Relaxed structures: In0.125Ga0.875As/Al0.375Ga0.625As0.6875P0.3125 on In0.125Ga0.875As(001)

Each layer is strained to the substrate's lattice, and an alloy is one quasirandom cell.

Bulk Al0.375Ga0.625As0.6875P0.3125, strained in its (001) plane (6 Al, 11 As, 10 Ga and 5 P atoms), relaxed in r2SCAN+rVV10:
32
Lattice="8.0681 0 0 0 8.0681 0 0 0 10.9639" pbc="T T T"
Al 0.046 0.047 0.699
Ga 0.003 3.986 0.73
Ga 3.992 8.066 0.723
Ga 4.032 4.035 0.754
P 2.019 0.013 2.059
As 6.052 0.014 2.056
P 2.019 4.021 2.056
P 6.05 4.018 2.053
Ga 2.015 6.045 3.344
Al 2.063 2.021 3.386
Al 6.004 2.062 3.424
Ga 6.053 6.004 3.376
As 0.008 2.023 4.75
P 4.026 2.027 4.759
As 0.007 6.044 4.764
As 4.027 6.045 4.768
Al -0.001 0.006 6.145
Al 4.034 0.056 6.122
Al 0.005 4.027 6.148
Ga 4.027 3.986 6.133
As 2.017 0.016 7.535
As 6.05 0.015 7.536
As 2.015 4.019 7.536
As 6.052 4.019 7.537
Ga 2.02 6.044 8.911
Ga 6.048 6.05 8.922
Ga 1.973 2.025 8.96
Ga 6.095 2.018 8.969
P 0.008 2.023 10.321
As 4.027 2.023 10.314
As 0.007 6.043 10.32
As 4.026 6.044 10.312

A superlattice of the two layers (9 Al, 39 As, 35 Ga, 4 In and 9 P atoms), relaxed in r2SCAN:
96
Lattice="8.0681 0 0 0 8.0681 0 0 0 33.5672" pbc="T T T"
Ga 4.005 0.025 0.67
Ga 3.998 4.016 0.688
Ga 0.037 4.054 0.719
In 0.022 8.064 0.705
As 6.044 4.125 2.049
As 5.944 7.982 2.129
As 2.115 0.012 2.229
As 2.026 4.032 2.172
Ga 2.037 2.032 3.618
In 6.038 2.04 3.587
Ga 2.042 6.045 3.6
Ga 6.021 6.034 3.577
As 4.037 6.04 5.03
As 8.062 6.054 4.984
As 0.086 2.017 5.082
As 3.953 2.027 5.111
Ga 0.015 4.055 6.442
Ga 0.013 8.05 6.446
Ga 4.022 4.05 6.454
Ga 4.022 8.052 6.458
As 6.042 4.037 7.831
As 2.029 4.05 7.851
As 2.016 8.055 7.873
As 6.053 8.067 7.852
Ga 2.031 2.032 9.255
Ga 6.038 2.03 9.252
Ga 2.031 6.039 9.256
Ga 6.035 6.04 9.252
As 0 2.102 10.622
As 0.009 5.969 10.601
As 4.036 2.012 10.701
As 4.021 6.054 10.679
Ga 4.027 4.048 12.097
Ga 0.015 4.05 12.091
In 0.022 8.057 12.121
Ga 4.017 8.051 12.117
As 2.02 4.032 13.531
As 6.057 4.12 13.471
As 5.958 7.971 13.571
As 2.113 0.002 13.653
In 6.041 2.039 15.017
Ga 2.041 2.054 15.003
Ga 2.031 6.013 14.997
Ga 6.039 6.02 15.011
As 0.011 6.035 16.411
As 4.025 6.011 16.425
As 0.107 2.022 16.488
As 3.938 2.045 16.518
Al 0.068 8.049 17.833
Ga 3.971 8.038 17.818
Ga 0.023 4.042 17.873
Ga 4.013 4.054 17.897
As 6.044 0.001 19.15
P 2.02 4.048 19.215
P 6.049 4.027 19.172
P 2.028 8.049 19.198
Al 2.062 2.016 20.501
Al 6.006 2.055 20.523
Ga 2.024 6.047 20.512
Ga 6.046 6.005 20.501
As 0.004 2.018 21.861
P 4.03 2.023 21.871
As 4.038 6.046 21.916
As 8.066 6.046 21.895
Al 8.064 0.009 23.264
Al 4.038 0.062 23.251
Al 0.002 4.022 23.267
Ga 4.031 3.976 23.259
As 2.013 0.017 24.652
As 6.055 0.019 24.658
As 2.012 4.017 24.658
As 6.055 4.015 24.664
Ga 2.017 6.047 26.035
Ga 6.05 6.053 26.043
Ga 1.968 2.021 26.084
Ga 6.101 2.014 26.092
P 0.005 2.019 27.449
As 4.03 2.014 27.425
As 4.028 6.055 27.429
As 0.005 6.047 27.451
Ga 3.994 0.005 28.821
Al 0.04 0.051 28.801
Ga 4.033 4.031 28.806
Ga 8.067 3.981 28.82
P 2.039 4.009 30.111
P 6.026 4.014 30.128
P 2.017 0.025 30.152
As 6.05 0.02 30.173
Ga 2.026 6.029 31.385
Al 2.078 2.039 31.481
Al 5.98 2.082 31.531
Ga 6.036 5.986 31.465
As 0.01 2.128 32.802
As 0.029 5.957 32.777
As 3.996 6.042 32.846
P 4.015 2.032 32.899
